Relaxed surfaces of Ta6Ga2AsGe9 (C2)

Miller indices refer to the conventional cell with roughly a = 14.4 Å, b = 8.6 Å, c = 9.9 Å, beta = 109.7°. A slab's termination, or an adsorbate's site, needn't be the most stable one. Unless it was free, the lattice is the bulk crystal's, which may come from another functional.

A (001) slab (2 As, 4 Ga, 18 Ge and 12 Ta atoms), relaxed in RPBE:
36
Lattice="8.4869 0 0 4.0084 7.4807 0 0 0 22.7261" pbc="T T F"
Ge 11.61 5.981 7.39
Ge 4.54 3.444 7.451
As 3.502 0.157 7.592
Ga 1.856 3.141 7.558
Ta 6.046 1.058 7.81
Ge 7.167 3.557 7.943
Ge 8.657 0.934 8.004
Ta 9.045 5.52 7.956
Ta 5.659 5.91 8.301
Ge 4.569 1.992 9.817
Ta 2.001 1.25 9.944
Ta 3.162 4.396 9.901
Ge 10.149 6.803 9.923
Ge 9.039 3.689 10.046
Ga 7.574 6.229 10.261
Ta 7.203 1.725 10.407
Ge 5.859 4.238 10.509
Ge 4.291 6.754 10.567
Ge 3.087 2.579 12.217
Ge 10.097 5.148 12.159
Ta 4.667 0.207 12.319
Ga 9.008 2.007 12.465
Ge 6.077 6.997 12.68
Ge 7.287 0.008 12.804
Ta 7.543 4.568 12.782
Ta 4.222 5.03 12.825
Ge 5.676 2.655 12.909
Ta 10.194 3.545 14.425
Ge 8.686 6.033 14.722
Ta 0.452 0.375 14.77
Ge 3.069 1.104 14.783
Ta 5.801 0.911 14.916
As 7.798 2.729 15.134
Ga 5.944 5.589 15.168
Ge 4.409 3.366 15.275
Ge 11.33 5.813 15.336

A (001) slab with H added as an adsorbate (2 As, 4 Ga, 18 Ge, 1 H and 12 Ta atoms), relaxed in RPBE with the first 18 atoms held:
37
Lattice="8.4869 0 0 4.0084 7.4807 0 0 0 22.7261" pbc="T T F"
Ge 11.61 5.981 6.14
Ge 4.54 3.444 6.201
As 3.502 0.157 6.342
Ga 1.856 3.141 6.308
Ta 6.046 1.058 6.56
Ge 7.167 3.557 6.693
Ta 9.045 5.52 6.706
Ge 8.657 0.934 6.754
Ta 5.659 5.91 7.051
Ge 4.569 1.992 8.567
Ta 2.001 1.25 8.694
Ta 3.162 4.396 8.651
Ge 10.149 6.803 8.673
Ge 9.039 3.689 8.796
Ga 7.574 6.229 9.011
Ta 7.203 1.725 9.157
Ge 5.859 4.238 9.259
Ge 4.291 6.754 9.317
Ge 10.105 5.157 10.904
Ta 4.659 0.229 10.988
Ge 3.1 2.593 10.961
Ga 9.007 2.011 11.222
Ge 6.093 7.015 11.409
Ta 7.56 4.568 11.525
Ge 7.261 0.004 11.593
Ta 4.231 5.043 11.566
Ge 5.699 2.631 11.67
Ta 10.214 3.555 13.165
Ge 8.729 6.08 13.412
Ta 0.465 0.391 13.522
Ge 3.099 1.107 13.488
Ta 5.832 0.964 13.851
As 7.828 2.756 13.914
Ga 5.987 5.6 13.862
Ge 4.402 3.391 14
Ge 11.363 5.811 14.109
H 5.225 0.744 15.532

A (001) slab with H added as an adsorbate (2 As, 4 Ga, 18 Ge, 1 H and 12 Ta atoms), relaxed in RPBE with the first 18 atoms held:
37
Lattice="8.4869 0 0 4.0084 7.4807 0 0 0 22.7261" pbc="T T F"
Ge 11.61 5.981 6.14
Ge 4.54 3.444 6.201
As 3.502 0.157 6.342
Ga 1.856 3.141 6.308
Ta 6.046 1.058 6.56
Ge 7.167 3.557 6.693
Ta 9.045 5.52 6.706
Ge 8.657 0.934 6.754
Ta 5.659 5.91 7.051
Ge 4.569 1.992 8.567
Ta 2.001 1.25 8.694
Ta 3.162 4.396 8.651
Ge 10.149 6.803 8.673
Ge 9.039 3.689 8.796
Ga 7.574 6.229 9.011
Ta 7.203 1.725 9.157
Ge 5.859 4.238 9.259
Ge 4.291 6.754 9.317
Ge 10.102 5.16 10.896
Ge 3.09 2.583 10.969
Ta 4.671 0.217 11.056
Ga 9.007 2.011 11.206
Ge 6.078 7.017 11.419
Ta 7.567 4.552 11.486
Ge 7.29 0.013 11.564
Ta 4.212 5.039 11.597
Ge 5.671 2.665 11.68
Ta 10.165 3.543 13.156
Ge 3.075 1.134 13.491
Ge 8.652 6.042 13.455
Ta 0.47 0.347 13.56
Ta 5.777 0.912 13.663
Ga 5.981 5.373 13.767
As 7.789 2.693 13.903
Ge 4.336 3.372 14.073
Ge 11.261 5.814 14.053
H 5.402 6.731 14.811

A (001) slab with H added as an adsorbate (2 As, 4 Ga, 18 Ge, 1 H and 12 Ta atoms), relaxed in RPBE with the first 18 atoms held:
37
Lattice="8.4869 0 0 4.0084 7.4807 0 0 0 22.7261" pbc="T T F"
Ge 11.61 5.981 6.14
Ge 4.54 3.444 6.201
As 3.502 0.157 6.342
Ga 1.856 3.141 6.308
Ta 6.046 1.058 6.56
Ge 7.167 3.557 6.693
Ta 9.045 5.52 6.706
Ge 8.657 0.934 6.754
Ta 5.659 5.91 7.051
Ge 4.569 1.992 8.567
Ta 2.001 1.25 8.694
Ta 3.162 4.396 8.651
Ge 10.149 6.803 8.673
Ge 9.039 3.689 8.796
Ga 7.574 6.229 9.011
Ta 7.203 1.725 9.157
Ge 5.859 4.238 9.259
Ge 4.291 6.754 9.317
Ge 10.108 5.136 10.905
Ge 3.097 2.572 10.964
Ta 4.664 0.198 11.084
Ga 9.003 1.993 11.223
Ge 6.073 7.009 11.388
Ta 7.538 4.607 11.496
Ge 5.71 2.644 11.649
Ta 4.249 5.015 11.552
Ge 11.286 7.474 11.596
Ta 10.211 3.526 13.151
Ge 3.045 1.092 13.5
Ge 8.764 6.042 13.497
Ta 0.333 0.385 13.628
Ta 5.841 0.961 13.732
As 7.774 2.903 13.764
Ga 6.012 5.624 13.855
Ge 4.443 3.327 14.053
Ge 3.029 5.601 14.125
H 7.367 0.548 14.897

A (001) slab with N added as an adsorbate (2 As, 4 Ga, 18 Ge, 1 N and 12 Ta atoms), relaxed in RPBE with the first 18 atoms held:
37
Lattice="8.4869 0 0 4.0084 7.4807 0 0 0 22.7261" pbc="T T F"
Ge 11.61 5.981 6.14
Ge 4.54 3.444 6.201
As 3.502 0.157 6.342
Ga 1.856 3.141 6.308
Ta 6.046 1.058 6.56
Ge 7.167 3.557 6.693
Ta 9.045 5.52 6.706
Ge 8.657 0.934 6.754
Ta 5.659 5.91 7.051
Ge 4.569 1.992 8.567
Ta 2.001 1.25 8.694
Ta 3.162 4.396 8.651
Ge 10.149 6.803 8.673
Ge 9.039 3.689 8.796
Ga 7.574 6.229 9.011
Ta 7.203 1.725 9.157
Ge 5.859 4.238 9.259
Ge 4.291 6.754 9.317
Ge 10.104 5.144 10.914
Ge 3.103 2.594 10.962
Ta 4.661 0.219 11.055
Ga 9.019 2.017 11.202
Ge 6.099 7.002 11.384
Ge 7.283 0.039 11.549
Ta 7.531 4.563 11.457
Ta 4.222 5.053 11.615
Ge 5.69 2.651 11.691
Ta 10.207 3.482 13.173
Ge 8.672 6.005 13.43
Ta 0.406 0.383 13.574
Ge 3.066 1.061 13.582
As 7.734 2.911 13.743
Ta 5.862 0.851 13.766
Ga 6.016 5.536 13.847
Ge 4.428 3.277 14.09
Ge 11.366 5.583 14.163
N 11.383 7.428 14.827

A (001) slab with N added as an adsorbate (2 As, 4 Ga, 18 Ge, 1 N and 12 Ta atoms), relaxed in RPBE with the first 18 atoms held:
37
Lattice="8.4869 0 0 4.0084 7.4807 0 0 0 22.7261" pbc="T T F"
Ge 11.61 5.981 6.14
Ge 4.54 3.444 6.201
As 3.502 0.157 6.342
Ga 1.856 3.141 6.308
Ta 6.046 1.058 6.56
Ge 7.167 3.557 6.693
Ta 9.045 5.52 6.706
Ge 8.657 0.934 6.754
Ta 5.659 5.91 7.051
Ge 4.569 1.992 8.567
Ta 2.001 1.25 8.694
Ta 3.162 4.396 8.651
Ge 10.149 6.803 8.673
Ge 9.039 3.689 8.796
Ga 7.574 6.229 9.011
Ta 7.203 1.725 9.157
Ge 5.859 4.238 9.259
Ge 4.291 6.754 9.317
Ge 10.094 5.162 10.884
Ta 4.646 0.191 11.029
Ge 3.114 2.572 10.953
Ga 8.972 2.052 11.286
Ge 6.071 7.018 11.384
Ta 7.526 4.607 11.485
Ge 7.266 0.034 11.604
Ta 4.234 5.022 11.554
Ge 5.71 2.642 11.721
Ta 10.285 3.601 13.139
Ge 3.054 1.102 13.542
Ge 8.753 6.083 13.453
Ta 0.363 0.445 13.665
Ta 5.842 0.944 13.765
Ga 5.986 5.548 13.921
Ge 4.37 3.322 14.129
As 7.893 3.5 14.146
Ge 11.456 5.725 14.076
N 7.529 1.482 14.673
